Relaxed structures: P-3m1 NiTe2(0001) on P42/mnm MoO2(100)

9 cells of NiTe2(0001) on 9 of MoO2(100), with [4-510] along [02-1]; the film is strained by +4.0% and −0.4% in the plane and −2.3% along its normal. The learned potential PET-MAD placed the film on the substrate, for up to three pairs of terminations. DFT then relaxed up to 6 Å on each side of the interface, with the rest of the substrate held and the rest of the film rigid, and the same atoms of each slab alone.

The interface (45 Mo, 27 Ni, 90 O and 54 Te atoms), relaxed in r2SCAN+rVV10:
216
Lattice="2.7057 9.8239 0 -10.8228 4.912 0 0 0 43.2" pbc="T T F"
O -9.476 5.083 7.479
O -6.77 5.083 7.479
O -4.064 5.083 7.479
O -1.359 5.083 7.479
O 1.347 5.083 7.479
O -6.77 9.995 7.479
O -4.064 9.995 7.479
O -1.359 9.995 7.479
O 1.347 9.995 7.479
Mo -0.004 0.019 8.819
Mo -8.121 4.931 8.819
Mo -5.415 4.931 8.819
Mo -2.71 4.931 8.819
Mo -0.004 4.931 8.819
Mo -8.121 9.843 8.819
Mo -5.415 9.843 8.819
Mo -2.71 9.843 8.819
Mo -0.004 9.843 8.819
O -6.766 3.776 9.691
O -4.06 3.776 9.691
O -1.354 3.776 9.691
O -9.471 8.688 9.691
O -6.766 8.688 9.691
O -4.06 8.688 9.691
O -1.354 8.688 9.691
O 1.352 8.688 9.691
O -6.766 13.6 9.691
O -2.705 1.397 10.062
O 0.001 1.397 10.062
O -8.117 6.309 10.062
O -5.411 6.309 10.062
O -2.705 6.309 10.062
O 0.001 6.309 10.062
O -8.117 11.221 10.062
O -5.411 11.221 10.062
O -2.705 11.221 10.062
Mo -4.059 2.443 11.235
Mo -1.354 2.443 11.235
Mo -9.471 7.355 11.235
Mo -6.765 7.355 11.235
Mo -4.059 7.355 11.235
Mo -1.354 7.355 11.235
Mo 1.352 7.355 11.235
Mo -6.765 12.267 11.235
Mo -4.06 12.267 11.235
O -5.412 3.531 12.239
O -2.707 3.531 12.239
O -0.001 3.531 12.239
O -8.118 8.443 12.239
O -5.412 8.443 12.239
O -2.707 8.443 12.239
O -0.001 8.443 12.239
O -8.118 13.355 12.239
O -5.412 13.355 12.239
O -1.353 1.068 12.56
O -9.47 5.98 12.56
O -6.764 5.98 12.56
O -4.058 5.98 12.56
O -1.353 5.98 12.56
O 1.353 5.98 12.56
O -6.764 10.892 12.56
O -4.058 10.892 12.56
O -1.353 10.892 12.56
Mo 0 0 13.652
Mo -8.117 4.912 13.652
Mo -5.411 4.912 13.652
Mo -2.706 4.912 13.652
Mo 0 4.912 13.652
Mo -8.117 9.824 13.652
Mo -5.411 9.824 13.652
Mo -2.706 9.824 13.652
Mo 0 9.824 13.652
O -6.775 3.812 14.7
O -4.046 3.817 14.698
O -1.369 3.813 14.694
O -9.449 8.732 14.705
O -6.784 8.726 14.696
O -4.035 8.726 14.712
O -1.361 8.729 14.699
O 1.354 8.725 14.717
O -6.76 13.639 14.698
O -2.707 1.314 15.057
O 0.002 1.412 15.143
O -8.116 6.227 15.06
O -2.692 6.238 15.069
O -5.406 6.312 15.129
O -0.007 6.261 15.077
O -5.416 11.139 15.057
O -8.115 11.204 15.115
O -2.707 11.232 15.143
Mo -3.926 2.485 16.078
Mo -1.486 2.485 16.072
Mo -9.33 7.399 16.078
Mo -6.883 7.394 16.07
Mo -3.932 7.395 16.073
Mo -1.385 7.392 16.079
Mo 1.3 7.393 16.073
Mo -6.669 12.305 16.075
Mo -4.198 12.306 16.071
O -5.415 3.524 17.141
O 0 3.521 17.136
O -5.412 8.447 17.129
O -2.703 3.657 17.195
O -2.678 8.549 17.206
O -0.018 8.512 17.205
O -8.106 8.566 17.201
O -8.108 13.38 17.178
O -5.421 13.475 17.193
O -1.369 1.249 17.718
O -9.457 6.195 17.745
O -6.762 6.183 17.73
O -4.045 6.184 17.733
O -1.338 6.168 17.737
O 1.325 6.174 17.719
O -6.736 11.095 17.733
O -4.093 11.078 17.73
O -1.319 11.114 17.736
Mo -10.818 4.915 18.431
Mo -5.398 4.902 18.398
Mo -0.002 4.884 18.417
Mo -5.419 9.785 18.415
Mo -8.118 4.946 18.481
Mo -2.698 4.945 18.5
Mo -0.002 9.839 18.48
Mo -8.111 9.879 18.479
Mo -2.691 9.871 18.47
O -9.479 4.64 19.81
O -4.099 4.629 19.802
O -1.314 4.641 19.819
O -6.723 4.657 19.786
O -4.078 9.441 19.759
O 1.376 9.518 19.804
O -9.487 9.561 19.802
O -6.731 9.58 19.809
O -1.357 9.639 19.852
Te -3.082 2.691 22.448
Te -3.372 6.533 22.445
Te -7.296 11.983 22.436
Te -6.694 4.314 22.536
Te 0.205 4.88 22.52
Te -10.326 5.992 22.477
Te -6.998 8.135 22.466
Te -0.084 8.677 22.495
Te -3.68 10.357 22.506
Ni -9.003 4.157 23.749
Ni -2.079 4.697 23.748
Ni -5.978 10.155 23.731
Ni -1.773 0.876 23.752
Ni -5.355 2.518 23.786
Ni -5.661 6.338 23.751
Ni 1.254 6.883 23.766
Ni -9.286 7.979 23.764
Ni -2.369 8.519 23.759
Te -0.752 2.884 24.991
Te -4.344 4.538 25.041
Te -7.953 6.17 24.978
Te -1.037 6.705 24.973
Te -4.652 8.347 25.011
Te 2.253 8.897 25.031
Te -8.247 9.99 25.015
Te -1.337 10.528 25.015
Te -4.952 12.166 24.973
Te -2.986 2.601 27.692
Te -6.593 4.239 27.692
Te 0.321 4.784 27.692
Te -10.201 5.876 27.692
Te -3.286 6.422 27.692
Te -6.894 8.059 27.692
Te 0.021 8.605 27.692
Te -3.587 10.242 27.692
Te -7.194 11.88 27.692
Ni -1.665 0.785 28.964
Ni -5.273 2.422 28.964
Ni -8.88 4.059 28.964
Ni -1.966 4.605 28.964
Ni -5.573 6.242 28.964
Ni 1.341 6.788 28.964
Ni -9.181 7.88 28.964
Ni -2.266 8.425 28.964
Ni -5.874 10.063 28.964
Te -0.642 2.787 30.234
Te -4.249 4.424 30.234
Te -7.857 6.061 30.234
Te -0.942 6.607 30.234
Te -4.55 8.245 30.234
Te 2.365 8.79 30.234
Te -8.157 9.882 30.234
Te -1.243 10.428 30.234
Te -4.85 12.065 30.234
Te -2.878 2.606 32.912
Te -6.485 4.244 32.912
Te 0.429 4.789 32.912
Te -10.093 5.881 32.912
Te -3.178 6.427 32.912
Te -6.786 8.064 32.912
Te 0.129 8.61 32.912
Te -3.479 10.247 32.912
Te -7.087 11.884 32.912
Ni -1.545 0.789 34.16
Ni -5.152 2.426 34.16
Ni -8.76 4.063 34.16
Ni -1.846 4.609 34.16
Ni -5.453 6.246 34.16
Ni 1.461 6.792 34.16
Ni -9.061 7.884 34.16
Ni -2.146 8.429 34.16
Ni -5.754 10.067 34.16
Te -0.511 2.793 35.449
Te -4.118 4.431 35.449
Te -7.726 6.068 35.449
Te -0.811 6.614 35.449
Te -4.419 8.251 35.449
Te -8.026 9.889 35.449
Te -1.112 10.434 35.449
Te -4.72 12.072 35.449
Te -8.327 13.709 35.449

The strained slab of P-3m1 NiTe2(0001) alone (27 Ni and 54 Te atoms), relaxed in r2SCAN+rVV10:
81
Lattice="2.7057 9.8239 0 -10.8228 4.912 0 0 0 26.88" pbc="T T F"
Te -3.077 2.655 6.958
Te -6.684 4.293 6.958
Te 0.23 4.839 6.958
Te -10.292 5.93 6.957
Te -3.377 6.476 6.958
Te -6.985 8.113 6.958
Te -0.07 8.659 6.958
Te -3.678 10.296 6.958
Te -7.285 11.934 6.957
Ni -1.756 0.839 8.248
Ni -5.363 2.476 8.248
Ni -8.971 4.114 8.248
Ni -2.056 4.659 8.248
Ni -5.664 6.296 8.248
Ni 1.251 6.842 8.248
Ni -9.271 7.934 8.248
Ni -2.357 8.48 8.248
Ni -5.965 10.117 8.248
Te -0.734 2.85 9.506
Te -4.341 4.488 9.507
Te -7.949 6.125 9.506
Te -1.034 6.671 9.506
Te -4.642 8.308 9.506
Te 2.273 8.854 9.506
Te -8.25 9.945 9.506
Te -1.335 10.491 9.506
Te -4.943 12.129 9.506
Te -2.955 2.653 12.173
Te -6.562 4.29 12.173
Te 0.352 4.836 12.173
Te -10.17 5.928 12.173
Te -3.256 6.473 12.173
Te -6.863 8.111 12.173
Te 0.051 8.657 12.173
Te -3.556 10.294 12.173
Te -7.164 11.931 12.173
Ni -1.634 0.837 13.445
Ni -5.242 2.474 13.445
Ni -8.849 4.111 13.445
Ni -1.935 4.657 13.445
Ni -5.542 6.294 13.445
Ni 1.372 6.84 13.445
Ni -9.15 7.931 13.445
Ni -2.235 8.477 13.445
Ni -5.843 10.115 13.445
Te -0.611 2.839 14.715
Te -4.218 4.476 14.715
Te -7.826 6.113 14.715
Te -0.911 6.659 14.715
Te -4.519 8.296 14.715
Te 2.396 8.842 14.715
Te -8.127 9.934 14.715
Te -1.212 10.479 14.715
Te -4.82 12.117 14.715
Te -2.847 2.658 17.393
Te -6.455 4.295 17.393
Te 0.46 4.841 17.393
Te -10.062 5.933 17.393
Te -3.148 6.478 17.393
Te -6.755 8.116 17.393
Te 0.159 8.661 17.393
Te -3.448 10.299 17.393
Te -7.056 11.936 17.393
Ni -1.514 0.84 18.641
Ni -5.122 2.478 18.641
Ni -8.729 4.115 18.641
Ni -1.815 4.661 18.641
Ni -5.422 6.298 18.641
Ni 1.492 6.844 18.641
Ni -9.03 7.935 18.641
Ni -2.116 8.481 18.641
Ni -5.723 10.118 18.641
Te -0.48 2.845 19.929
Te -4.088 4.483 19.929
Te -7.695 6.12 19.929
Te -0.781 6.666 19.929
Te -4.388 8.303 19.929
Te -7.996 9.94 19.929
Te -1.081 10.486 19.929
Te -4.689 12.123 19.929
Te -8.296 13.761 19.929
